Relaxed crystal structures

Sc2RuTl (P4/mmm), relaxed in r2SCAN+rVV10:
{"group": "P4/mmm", "cell": {"a": 3.284, "c": 7.194}, "sites": [["Sc", "2g", 0, 0, 0.2101], ["Ru", "1c", 0.5, 0.5, 0], ["Tl", "1d", 0.5, 0.5, 0.5]]}

Y2RuIn (P4/mmm), relaxed in r2SCAN+rVV10:
{"group": "P4/mmm", "cell": {"a": 3.479, "c": 7.556}, "sites": [["Y", "2g", 0, 0, 0.2148], ["Ru", "1c", 0.5, 0.5, 0], ["In", "1d", 0.5, 0.5, 0.5]]}

Sc2RuIn (P4/mmm), relaxed in r2SCAN+rVV10:
{"group": "P4/mmm", "cell": {"a": 3.29, "c": 7.059}, "sites": [["Sc", "2g", 0, 0, 0.2127], ["Ru", "1c", 0.5, 0.5, 0], ["In", "1d", 0.5, 0.5, 0.5]]}

La2RuTl (P4/mmm), relaxed in r2SCAN+rVV10:
{"group": "P4/mmm", "cell": {"a": 3.469, "c": 8.759}, "sites": [["La", "2g", 0, 0, 0.2025], ["Ru", "1c", 0.5, 0.5, 0], ["Tl", "1d", 0.5, 0.5, 0.5]]}

Ac2RuTl (P4/mmm), relaxed in r2SCAN+rVV10:
{"group": "P4/mmm", "cell": {"a": 3.641, "c": 8.871}, "sites": [["Ac", "2g", 0, 0, 0.2057], ["Ru", "1c", 0.5, 0.5, 0], ["Tl", "1d", 0.5, 0.5, 0.5]]}

Ac2RuGa (Amm2), relaxed in r2SCAN+rVV10:
{"group": "Amm2", "cell": {"a": 4.219, "b": 4.607, "c": 11.462}, "sites": [["Ac", "2a", 0, 0, 0.143], ["Ac", "2b", 0.5, 0, 0.8631], ["Ru", "2a", 0, 0, 0.4296], ["Ga", "2b", 0.5, 0, 0.5564]]}

Ac2RuGa (Pmmn), relaxed in r2SCAN+rVV10:
{"group": "Pmmn", "origin": 1, "cell": {"a": 4.697, "b": 4.558, "c": 10.496}, "sites": [["Ac", "2a", 0, 0, 0.9151], ["Ac", "2b", 0, 0.5, 0.3721], ["Ru", "2a", 0, 0, 0.1854], ["Ga", "2b", 0, 0.5, 0.704]]}

Ac2OsGa (Pmmn), relaxed in r2SCAN+rVV10:
{"group": "Pmmn", "origin": 1, "cell": {"a": 4.656, "b": 4.575, "c": 10.617}, "sites": [["Ac", "2a", 0, 0, 0.9126], ["Ac", "2b", 0, 0.5, 0.3754], ["Os", "2a", 0, 0, 0.192], ["Ga", "2b", 0, 0.5, 0.7042]]}

Ac2RuAl (Pmmn), relaxed in r2SCAN+rVV10:
{"group": "Pmmn", "origin": 1, "cell": {"a": 4.7, "b": 4.695, "c": 10.478}, "sites": [["Ac", "2a", 0, 0, 0.9188], ["Ac", "2b", 0, 0.5, 0.3706], ["Ru", "2a", 0, 0, 0.1862], ["Al", "2b", 0, 0.5, 0.7115]]}

Ac2RuIn (Pmmn), no spin, relaxed in r2SCAN+rVV10:
{"group": "Pmmn", "origin": 1, "cell": {"a": 4.988, "b": 4.613, "c": 10.634}, "sites": [["Ac", "2a", 0, 0, 0.9232], ["Ac", "2b", 0, 0.5, 0.361], ["Ru", "2a", 0, 0, 0.1744], ["In", "2b", 0, 0.5, 0.6983]]}

La2RuTl (Pmmn), no spin, relaxed in r2SCAN+rVV10:
{"group": "Pmmn", "origin": 1, "cell": {"a": 5.028, "b": 4.32, "c": 10.291}, "sites": [["La", "2a", 0, 0, 0.9291], ["La", "2b", 0, 0.5, 0.3556], ["Ru", "2a", 0, 0, 0.1621], ["Tl", "2b", 0, 0.5, 0.6873]]}

AcIn (Pm-3m), no spin, relaxed in r2SCAN+rVV10:
{"group": "Pm-3m", "cell": {"a": 4.084}, "sites": [["Ac", "1a", 0, 0, 0], ["In", "1b", 0.5, 0.5, 0.5]]}

Ac2RuIn (Pmmn), relaxed in r2SCAN:
{"group": "Pmmn", "origin": 1, "cell": {"a": 5.025, "b": 4.655, "c": 10.669}, "sites": [["Ac", "2a", 0, 0, 0.924], ["Ac", "2b", 0, 0.5, 0.3598], ["Ru", "2a", 0, 0, 0.1748], ["In", "2b", 0, 0.5, 0.6995]]}

Ac2RuIn (Pmmn), relaxed in r2SCAN+rVV10:
{"group": "Pmmn", "origin": 1, "cell": {"a": 4.987, "b": 4.614, "c": 10.633}, "sites": [["Ac", "2a", 0, 0, 0.9232], ["Ac", "2b", 0, 0.5, 0.3611], ["Ru", "2a", 0, 0, 0.1744], ["In", "2b", 0, 0.5, 0.6983]]}
